Relaxed surfaces of Co2CrSi (Fm-3m)

Miller indices refer to the conventional cell with roughly a = 5.6 Å. A slab's termination, or an adsorbate's site, needn't be the most stable one. Unless it was free, the lattice is the bulk crystal's, which may come from another functional.

A (110) slab (12 Co, 6 Cr and 6 Si atoms, net moment 26.2 μB), relaxed in r2SCAN:
24
Lattice="3.9522 0 0 0 5.5893 0 0 0 24.1605" pbc="T T F"
Cr 0 2.795 7.087
Si 0 0 7.235
Co 1.976 1.33 7.156
Co 1.976 4.259 7.156
Cr 1.976 0 9.113
Co 0 1.408 9.142
Si 1.976 2.795 9.066
Co 0 4.181 9.142
Si 0 0 11.089
Co 1.976 1.404 11.08
Cr 0 2.795 11.116
Co 1.976 4.185 11.08
Cr 1.976 0 13.045
Co 0 1.391 13.081
Si 1.976 2.795 13.071
Co 0 4.199 13.081
Co 1.976 1.387 15.019
Cr 0 2.795 15.047
Co 1.976 4.203 15.019
Si 0 0 15.095
Si 1.976 2.795 16.926
Co 0 1.465 17.004
Co 0 4.125 17.004
Cr 1.976 0 17.073

A (331) slab (32 Co, 16 Cr and 16 Si atoms, net moment 66.4 μB), relaxed in r2SCAN:
64
Lattice="3.9522 0 0 0 17.2273 0 0 0 24.5381" pbc="T T F"
Cr 0 2.877 7.099
Co 0 9.92 7.59
Co 1.976 1.351 7.663
Si 0 0.027 7.828
Si 1.976 8.581 7.935
Co 0 7.295 8.103
Co 1.976 15.952 8.063
Cr 1.976 5.814 8.324
Cr 0 14.503 8.342
Co 1.976 13.086 8.745
Co 0 4.559 8.87
Si 1.976 3.225 9.085
Si 0 11.773 9.114
Co 1.976 10.459 9.306
Co 0 1.844 9.408
Cr 1.976 0.449 9.715
Cr 0 9.057 9.712
Co 0 16.324 10.024
Co 1.976 7.665 10.056
Si 1.976 14.944 10.269
Si 0 6.374 10.36
Co 1.976 5.006 10.691
Co 0 13.606 10.658
Cr 0 3.649 11.003
Cr 1.976 12.243 10.962
Co 1.976 2.275 11.307
Co 0 10.876 11.319
Si 0 0.9 11.624
Si 1.976 9.517 11.613
Co 1.976 16.763 11.929
Co 0 8.162 11.965
Cr 0 15.408 12.237
Cr 1.976 6.806 12.301
Co 0 5.451 12.609
Co 1.976 14.052 12.573
Si 1.976 4.086 12.915
Si 0 12.697 12.925
Co 0 2.712 13.232
Co 1.976 11.338 13.219
Cr 1.976 1.338 13.536
Cr 0 9.971 13.576
Co 0 17.208 13.847
Co 1.976 8.608 13.88
Si 1.976 15.84 14.178
Si 0 7.27 14.269
Co 1.976 5.89 14.514
Co 0 14.549 14.482
Cr 0 4.538 14.823
Cr 1.976 13.157 14.826
Co 1.976 3.143 15.13
Co 0 11.755 15.232
Si 1.976 10.441 15.424
Si 0 1.762 15.453
Co 1.976 0.428 15.668
Co 0 9.128 15.793
Cr 1.976 7.711 16.196
Cr 0 16.4 16.214
Co 1.976 14.919 16.436
Co 0 6.262 16.475
Si 0 13.633 16.604
Si 1.976 4.96 16.71
Co 0 3.636 16.875
Co 1.976 12.294 16.948
Cr 1.976 2.11 17.44

A (111) slab (8 Co, 4 Cr and 4 Si atoms, net moment 16.3 μB), relaxed in r2SCAN with the first 6 atoms held:
16
Lattice="3.9522 0 0 -1.9761 3.4227 0 0 0 26.3811" pbc="T T F"
Co 0 0 11.174
Si 0 2.282 11.98
Co 1.976 1.141 12.787
Cr 0 0 13.594
Co 0 2.282 14.401
Si 1.976 1.141 15.207
Cr 0 2.282 7.004
Co 1.976 1.141 8.136
Si 0 0 8.733
Co 0 2.282 9.567
Cr 1.976 1.141 10.387
Co 0 0 15.996
Cr 0 2.282 16.825
Co 1.976 1.141 17.714
Si 0 0 18.335
Co 0 2.282 19.105

A (211) slab (18 Co, 9 Cr and 9 Si atoms, net moment 39.1 μB), relaxed in r2SCAN:
36
Lattice="3.9522 0 0 0 9.6809 0 0 0 23.4072" pbc="T T F"
Cr 1.976 4.917 7.078
Co 1.976 2.418 7.242
Si 1.976 0.072 7.29
Co 1.976 7.413 7.267
Cr 0 1.574 8.195
Co 0 8.795 8.229
Co 0 4.007 8.269
Si 0 6.421 8.275
Si 1.976 3.23 9.408
Co 1.976 5.655 9.435
Cr 1.976 8.073 9.449
Co 1.976 0.807 9.48
Co 0 2.398 10.527
Cr 0 4.829 10.532
Co 0 7.263 10.576
Si 0 9.669 10.578
Cr 1.976 1.613 11.704
Co 1.976 4.031 11.682
Si 1.976 6.454 11.704
Co 1.976 8.877 11.726
Si 0 3.239 12.829
Co 0 5.645 12.831
Co 0 0.829 12.88
Cr 0 8.079 12.875
Co 1.976 2.42 13.927
Cr 1.976 4.835 13.959
Co 1.976 7.252 13.972
Si 1.976 9.677 14
Si 0 6.487 15.132
Co 0 8.901 15.138
Cr 0 1.653 15.212
Co 0 4.112 15.178
Si 1.976 3.155 16.117
Co 1.976 5.495 16.14
Co 1.976 0.809 16.165
Cr 1.976 7.991 16.329
